Relaxed crystal structures

Sc2MnAlBi (P-6m2), relaxed in r2SCAN+rVV10:
{"group": "P-6m2", "cell": {"a": 4.405, "c": 6.632}, "sites": [["Sc", "2g", 0, 0, 0.2452], ["Mn", "1c", "1/3", "2/3", 0], ["Al", "1e", "2/3", "1/3", 0], ["Bi", "1d", "1/3", "2/3", 0.5]]}

Sc2MnAlBi (P4/nmm), relaxed in r2SCAN+rVV10:
{"group": "P4/nmm", "origin": 1, "cell": {"a": 4.158, "c": 12.763}, "sites": [["Mn", "2a", 0, 0, 0], ["Al", "2c", 0, 0.5, 0.1288], ["Sc", "2c", 0, 0.5, 0.8373], ["Sc", "2c", 0, 0.5, 0.3715], ["Bi", "2c", 0, 0.5, 0.6082]]}

ScMnAl (P4/nmm), relaxed in r2SCAN+rVV10:
{"group": "P4/nmm", "origin": 1, "cell": {"a": 3.984, "c": 7.038}, "sites": [["Mn", "2a", 0, 0, 0], ["Al", "2c", 0, 0.5, 0.2412], ["Sc", "2c", 0, 0.5, 0.6662]]}

Sc2MnAlBi (P1), relaxed in r2SCAN+rVV10:
{"group": "P1", "cell": {"a": 8.943, "b": 8.94, "c": 26.126, "alpha": 93.85, "beta": 79.22, "gamma": 119.83}, "sites": [["Mn", "1a", 0.5, 0, 0], ["Mn", "1a", 0.8293, 0.6623, -0.0036], ["Mn", "1a", 0.1744, 0.3315, -0.0032], ["Al", "1a", 0.0031, 0.4983, -0.0024], ["Al", "1a", 0.3339, 0.1614, -0.001], ["Al", "1a", 0.6669, 0.8353, -0.0019], ["Al", "1a", 0.5006, 0.4994, -0.0027], ["Al", "1a", 0.8387, 0.169, -0.0022], ["Al", "1a", 0.1612, 0.8301, -0.0011], ["Al", "1a", 0.404, 0.6521, 0.1623], ["Al", "1a", 0.73, 0.3147, 0.165], ["Mn", "1a", 0.5912, 0.4921, 0.1481], ["Mn", "1a", 0.8915, 0.1351, 0.1629], ["Mn", "1a", 0.2235, 0.8126, 0.1708], ["Al", "1a", 0.0661, 0.4792, 0.1662], ["Al", "1a", 0.4014, 0.1552, 0.1619], ["Al", "1a", 0.7312, 0.8063, 0.174], ["Mn", "1a", 0.9377, 0.0168, 0.8174], ["Al", "1a", 0.2762, 0.7032, 0.8287], ["Al", "1a", 0.6042, 0.3531, 0.83], ["Al", "1a", 0.4377, 0.5272, 0.8311], ["Al", "1a", 0.7825, 0.1941, 0.8297], ["Al", "1a", 0.0726, 0.8533, 0.8442], ["Mn", "1a", 0.946, 0.534, 0.8206], ["Mn", "1a", 0.2587, 0.1861, 0.8328], ["Mn", "1a", 0.6068, 0.8544, 0.8438], ["Mn", "1a", 0.2733, -0.0192, 0.0861], ["Mn", "1a", 0.9545, 0.3232, 0.0819], ["Mn", "1a", 0.6265, 0.6636, 0.0796], ["Mn", "1a", 0.7186, 0.0118, 0.9145], ["Mn", "1a", 0.0384, 0.6643, 0.9147], ["Mn", "1a", 0.3739, 0.335, 0.9141], ["Sc", "1a", 0.9676, -0.0011, 0.0623], ["Sc", "1a", 0.2947, 0.6566, 0.0602], ["Sc", "1a", 0.6292, 0.3222, 0.0587], ["Sc", "1a", 0.0297, 0.0066, 0.9383], ["Sc", "1a", 0.3624, 0.6738, 0.9351], ["Sc", "1a", 0.705, 0.3372, 0.9349], ["Sc", "1a", 0.6078, -0.0118, 0.1068], ["Sc", "1a", 0.942, 0.6615, 0.1089], ["Sc", "1a", 0.2677, 0.3212, 0.1065], ["Sc", "1a", 0.4015, 0.0142, 0.8876], ["Sc", "1a", 0.0651, 0.3485, 0.8878], ["Sc", "1a", 0.718, 0.6732, 0.8918], ["Sc", "1a", 0.5136, -0.0261, 0.2298], ["Sc", "1a", 0.8321, 0.5978, 0.2371], ["Sc", "1a", 0.4194, 0.4197, 0.2373], ["Sc", "1a", 1.0502, 0.0038, 0.2182], ["Sc", "1a", 0.6186, -0.0929, 0.7507], ["Sc", "1a", 0.1654, 0.3827, 0.7619], ["Sc", "1a", 0.7942, 0.6762, 0.7617], ["Sc", "1a", 0.2369, -0.08, 0.7463], ["Bi", "1a", 0.0799, 0.2629, 0.3011], ["Bi", "1a", 0.6003, 0.2746, 0.3002], ["Bi", "1a", 0.1341, 0.786, 0.2893], ["Bi", "1a", 0.6201, 0.7732, 0.2938], ["Sc", "1a", 0.4057, -0.0641, 0.3621], ["Sc", "1a", 0.9088, -0.0716, 0.3601], ["Sc", "1a", 0.3956, 0.4328, 0.3631], ["Sc", "1a", 0.906, 0.4431, 0.3594], ["Bi", "1a", 0.1963, 0.0934, 0.4273], ["Bi", "1a", 0.6994, 0.0957, 0.4259], ["Bi", "1a", 0.1961, 0.5973, 0.4269], ["Bi", "1a", 0.6964, 0.5948, 0.4275], ["Sc", "1a", 0.3288, -0.0749, 0.4926], ["Sc", "1a", 0.8222, -0.0759, 0.4924], ["Sc", "1a", 0.3247, 0.4215, 0.4931], ["Sc", "1a", 0.8207, 0.4158, 0.4931], ["Bi", "1a", 0.4501, 0.2498, 0.5604], ["Bi", "1a", 0.9542, 0.2505, 0.5595], ["Bi", "1a", 0.4498, 0.745, 0.5587], ["Bi", "1a", 0.9538, 0.7484, 0.5562], ["Sc", "1a", 0.2373, -0.101, 0.6227], ["Sc", "1a", 0.7497, -0.0984, 0.6228], ["Sc", "1a", 0.2431, 0.4088, 0.6259], ["Sc", "1a", 0.7544, 0.426, 0.6265], ["Bi", "1a", 0.5591, 0.085, 0.6761], ["Bi", "1a", 1.0253, 0.0493, 0.698], ["Bi", "1a", 0.5314, 0.567, 0.6907], ["Bi", "1a", 1.0379, 0.5631, 0.698]]}

Sc2MnAlBi (P21), relaxed in r2SCAN+rVV10:
{"group": "P2_1", "cell": {"a": 7.453, "b": 7.331, "c": 31.896, "beta": 93.34}, "sites": [["Sc", "2a", 0.7503, 0.015, 0], ["Sc", "2a", 0.0086, 0.2587, 0.0583], ["Sc", "2a", 0.5081, 0.7582, 0.0589], ["Sc", "2a", 0.2787, 0.0045, 0.1179], ["Sc", "2a", 0.7792, 0.5, 0.118], ["Sc", "2a", 0.564, 0.2525, 0.1821], ["Sc", "2a", 0.0431, 0.7579, 0.1749], ["Sc", "2a", 0.6995, -0.0856, 0.2725], ["Sc", "2a", 0.3285, 0.5292, 0.2341], ["Mn", "2a", 0.8725, 0.6423, 0.0295], ["Mn", "2a", 0.3723, 0.1429, 0.0293], ["Mn", "2a", 0.8867, 0.8742, 0.0875], ["Mn", "2a", 0.385, 0.3736, 0.0879], ["Mn", "2a", 0.6697, 0.8731, 0.1461], ["Mn", "2a", 0.1687, 0.378, 0.148], ["Mn", "2a", 0.6792, 0.6275, 0.2038], ["Mn", "2a", 0.1799, 0.1349, 0.2037], ["Al", "2a", 0.1242, 0.8911, 0.0293], ["Al", "2a", 0.6237, 0.3911, 0.0295], ["Al", "2a", 0.1376, 0.6255, 0.0881], ["Al", "2a", 0.638, 0.1264, 0.0883], ["Al", "2a", 0.4193, 0.6208, 0.1456], ["Al", "2a", 0.9204, 0.1252, 0.1449], ["Al", "2a", 0.4246, 0.8846, 0.2015], ["Al", "2a", 0.9313, 0.3875, 0.2047], ["Sc", "2a", 0.7155, 0.4179, 0.2811], ["Bi", "2a", 0.3939, 0.1713, 0.2768], ["Bi", "2a", 0.0168, 0.6859, 0.2721], ["Sc", "2a", 0.2149, -0.0786, 0.3402], ["Sc", "2a", 0.2061, 0.4216, 0.3399], ["Bi", "2a", 0.8913, 0.1592, 0.3393], ["Bi", "2a", 0.5329, 0.6712, 0.3368], ["Sc", "2a", 0.7262, -0.08, 0.4037], ["Sc", "2a", 0.7273, 0.4191, 0.4034], ["Bi", "2a", 0.3992, 0.1716, 0.4033], ["Bi", "2a", 0.0542, 0.6705, 0.403], ["Sc", "2a", 0.2424, -0.0799, 0.4679], ["Sc", "2a", 0.2419, 0.4199, 0.4681], ["Bi", "2a", 0.9131, 0.17, 0.4677], ["Bi", "2a", 0.571, 0.6694, 0.4673]]}

Sc2MnAlBi (P21), relaxed in r2SCAN+rVV10:
{"group": "P2_1", "cell": {"a": 7.49, "b": 7.337, "c": 31.492, "beta": 86.3}, "sites": [["Sc", "2a", 0.7499, -0.0958, 0.0001], ["Sc", "2a", -0.0221, 0.1478, 0.0595], ["Sc", "2a", 0.4767, 0.648, 0.0595], ["Sc", "2a", 0.2151, -0.1093, 0.1184], ["Sc", "2a", 0.7173, 0.3921, 0.1181], ["Sc", "2a", 0.461, 0.1474, 0.1759], ["Sc", "2a", -0.0468, 0.6489, 0.1799], ["Sc", "2a", 0.7032, -0.0888, 0.2414], ["Sc", "2a", 0.1752, 0.4024, 0.2358], ["Mn", "2a", 0.8569, 0.5321, 0.0298], ["Mn", "2a", 0.3566, 0.0321, 0.0299], ["Mn", "2a", 0.8397, 0.7626, 0.0895], ["Mn", "2a", 0.3418, 0.2641, 0.0888], ["Mn", "2a", 0.5963, 0.7639, 0.1494], ["Mn", "2a", 0.0975, 0.2615, 0.1484], ["Mn", "2a", 0.5811, 0.5329, 0.207], ["Mn", "2a", 0.0813, 0.0298, 0.2051], ["Al", "2a", 0.1083, 0.7801, 0.0298], ["Al", "2a", 0.6089, 0.2805, 0.0296], ["Al", "2a", 0.0926, 0.5146, 0.0891], ["Al", "2a", 0.5929, 0.015, 0.0889], ["Al", "2a", 0.3398, 0.5141, 0.149], ["Al", "2a", 0.8399, 0.0149, 0.149], ["Al", "2a", 0.3309, 0.7835, 0.2048], ["Al", "2a", 0.83, 0.2871, 0.2051], ["Sc", "2a", 0.7821, 0.5147, 0.2822], ["Bi", "2a", 0.4908, 0.2508, 0.2712], ["Bi", "2a", 0.0808, 0.7859, 0.275], ["Sc", "2a", 0.2862, 0.0296, 0.3395], ["Sc", "2a", 0.2929, 0.5282, 0.338], ["Bi", "2a", 0.9754, 0.2752, 0.3353], ["Bi", "2a", 0.6079, 0.7881, 0.337], ["Sc", "2a", 0.7778, 0.0313, 0.4015], ["Sc", "2a", 0.7769, 0.5299, 0.4019], ["Bi", "2a", 0.4491, 0.2795, 0.4022], ["Bi", "2a", 0.1018, 0.7784, 0.4027], ["Sc", "2a", 0.2591, 0.0302, 0.4678], ["Sc", "2a", 0.2594, 0.5297, 0.4679], ["Bi", "2a", 0.9304, 0.28, 0.4668], ["Bi", "2a", 0.5876, 0.7801, 0.4668]]}

Sc2MnAlBi (P21/m), relaxed in r2SCAN+rVV10:
{"group": "P2_1/m", "cell": {"a": 6.766, "b": 4.327, "c": 7.546, "beta": 91.08}, "sites": [["Sc", "2e", -0.0018, 0.25, 0.7169], ["Sc", "2e", 0.5043, 0.25, 0.7956], ["Mn", "2e", 0.1721, 0.25, 0.0678], ["Al", "2e", 0.7754, 0.25, 0.0985], ["Bi", "2e", 0.2815, 0.25, 0.4252]]}

Sc2MnAlBi (P63/mmc), relaxed in r2SCAN+rVV10:
{"group": "P6_3/mmc", "cell": {"a": 4.437, "c": 12.776}, "sites": [["Sc", "4f", "1/3", "2/3", 0.6227], ["Mn", "2b", 0, 0, 0.25], ["Al", "2c", "1/3", "2/3", 0.25], ["Bi", "2a", 0, 0, 0]]}

Sc2MnAlBi (P2/m), relaxed in r2SCAN+rVV10:
{"group": "P2/m", "cell": {"a": 7.833, "b": 4.48, "c": 6.749, "beta": 112.46}, "sites": [["Mn", "2m", 0.1621, 0, -0.0197], ["Al", "2n", 0.3334, 0.5, 0.0025], ["Sc", "2m", 0.5792, 0, 0.2507], ["Sc", "2n", 0.0865, 0.5, 0.2467], ["Bi", "1c", 0, 0, 0.5], ["Bi", "1h", 0.5, 0.5, 0.5]]}

Sc2MnAlBi (Pmc21), relaxed in r2SCAN+rVV10:
{"group": "Pmc2_1", "cell": {"a": 4.088, "b": 7.207, "c": 7.152}, "sites": [["Bi", "2a", 0, 0.758, 0], ["Mn", "2a", 0, 0.1241, 0.8731], ["Al", "2a", 0, 0.3703, 0.1135], ["Sc", "2b", 0.5, 0.9107, 0.6639], ["Sc", "2b", 0.5, 0.5884, 0.3277]]}

Sc2MnAlBi (P1), relaxed in r2SCAN+rVV10:
{"group": "P1", "cell": {"a": 7.328, "b": 7.446, "c": 31.745, "alpha": 88.18, "beta": 88.97, "gamma": 89.6}, "sites": [["Sc", "1a", 0, 0, 0], ["Sc", "1a", 0.0005, 0.5004, 0.9383], ["Sc", "1a", 0.0062, 0.0095, 0.8723], ["Sc", "1a", 0.0113, 0.5179, 0.8089], ["Sc", "1a", 0.0161, 0.0263, 0.742], ["Sc", "1a", 0.021, 0.5357, 0.6797], ["Sc", "1a", 0.0321, 0.0365, 0.6204], ["Sc", "1a", 0.0486, 0.5248, 0.5684], ["Sc", "1a", 0.0576, 0.5554, 0.3396], ["Sc", "1a", 0.0607, 0.039, 0.4563], ["Sc", "1a", 0.0792, 0.5711, 0.0975], ["Sc", "1a", 0.0813, 0.0756, 0.2221], ["Sc", "1a", 0.3091, 0.2933, 0.3981], ["Sc", "1a", 0.3101, 0.7965, 0.5166], ["Sc", "1a", 0.3188, 0.8217, 0.2794], ["Sc", "1a", 0.3308, 0.3314, 0.161], ["Sc", "1a", 0.498, 0.9916, 0.0012], ["Sc", "1a", 0.5009, 0.5015, 0.938], ["Sc", "1a", 0.5024, 0.498, 0.0569], ["Sc", "1a", 0.5067, 0.0089, 0.872], ["Sc", "1a", 0.5111, 0.518, 0.8083], ["Sc", "1a", 0.5161, 0.0268, 0.7421], ["Sc", "1a", 0.522, 0.5329, 0.6826], ["Sc", "1a", 0.5446, 0.0303, 0.5865], ["Sc", "1a", 0.5573, 0.0565, 0.3396], ["Sc", "1a", 0.5621, 0.5424, 0.4586], ["Sc", "1a", 0.5755, 0.5727, 0.2216], ["Sc", "1a", 0.5863, 0.0961, 0.1072], ["Sc", "1a", 0.8051, 0.2813, 0.5167], ["Sc", "1a", 0.8092, 0.7912, 0.398], ["Sc", "1a", 0.8188, 0.3207, 0.2799], ["Sc", "1a", 0.8291, 0.82, 0.1641], ["Mn", "1a", 0.1878, 0.6617, 0.4283], ["Mn", "1a", 0.1911, 0.425, 0.4866], ["Mn", "1a", 0.1967, 0.9474, 0.1351], ["Mn", "1a", 0.1985, 0.7008, 0.1914], ["Mn", "1a", 0.2059, 0.4544, 0.2513], ["Mn", "1a", 0.4258, 0.6664, 0.3692], ["Mn", "1a", 0.4276, 0.416, 0.5492], ["Mn", "1a", 0.4326, 0.445, 0.3099], ["Mn", "1a", 0.6676, 0.6562, 0.5462], ["Mn", "1a", 0.6816, 0.9153, 0.4858], ["Mn", "1a", 0.6876, 0.1596, 0.4279], ["Mn", "1a", 0.7049, 0.9538, 0.2511], ["Mn", "1a", 0.7139, 0.1867, 0.191], ["Mn", "1a", 0.9258, 0.1667, 0.3688], ["Mn", "1a", 0.9315, 0.9444, 0.3099], ["Mn", "1a", 0.9619, 0.1935, 0.1354], ["Al", "1a", 0.1736, 0.1609, 0.5424], ["Al", "1a", 0.1786, 0.9191, 0.3685], ["Al", "1a", 0.1834, 0.1937, 0.3099], ["Al", "1a", 0.4374, 0.9115, 0.4275], ["Al", "1a", 0.4403, 0.1695, 0.488], ["Al", "1a", 0.448, 0.6958, 0.1341], ["Al", "1a", 0.4553, 0.95, 0.1915], ["Al", "1a", 0.4562, 0.2029, 0.2511], ["Al", "1a", 0.6788, 0.42, 0.3692], ["Al", "1a", 0.6823, 0.6944, 0.3102], ["Al", "1a", 0.7019, 0.4466, 0.1356], ["Al", "1a", 0.9135, 0.9122, 0.5431], ["Al", "1a", 0.9276, 0.6622, 0.4868], ["Al", "1a", 0.9421, 0.4089, 0.4275], ["Al", "1a", 0.9517, 0.6998, 0.2514], ["Al", "1a", 0.9622, 0.4452, 0.1914], ["Bi", "1a", 0.2274, 0.1967, 0.0674], ["Bi", "1a", 0.2363, 0.6742, 0.0036], ["Bi", "1a", 0.2534, 0.1745, 0.9372], ["Bi", "1a", 0.2563, 0.6803, 0.8735], ["Bi", "1a", 0.261, 0.1885, 0.8076], ["Bi", "1a", 0.2636, 0.6994, 0.7436], ["Bi", "1a", 0.2783, 0.2091, 0.6765], ["Bi", "1a", 0.3159, 0.7168, 0.6138], ["Bi", "1a", 0.7388, 0.3658, 0.6125], ["Bi", "1a", 0.7498, 0.3106, 0.0032], ["Bi", "1a", 0.7521, 0.8286, 0.9377], ["Bi", "1a", 0.7557, 0.3386, 0.8734], ["Bi", "1a", 0.7617, 0.8475, 0.8075], ["Bi", "1a", 0.7623, 0.8636, 0.6758], ["Bi", "1a", 0.768, 0.7992, 0.0663], ["Bi", "1a", 0.7697, 0.3537, 0.7437]]}

Sc2MnAlBi (Cmcm), relaxed in r2SCAN+rVV10:
{"group": "Cmcm", "cell": {"a": 4.27, "b": 45.305, "c": 4.269}, "sites": [["Sc", "4c", 0, 0.0952, 0.25], ["Sc", "4c", 0, 0.4048, 0.25], ["Sc", "4c", 0, 0.6559, 0.25], ["Sc", "4c", 0, 0.7845, 0.25], ["Mn", "4c", 0, 0.0158, 0.25], ["Mn", "4c", 0, 0.4842, 0.25], ["Al", "4c", 0, 0.5506, 0.25], ["Al", "4c", 0, 0.9491, 0.25], ["Bi", "4c", 0, 0.7191, 0.25], ["Bi", "4c", 0, 0.8534, 0.25]]}
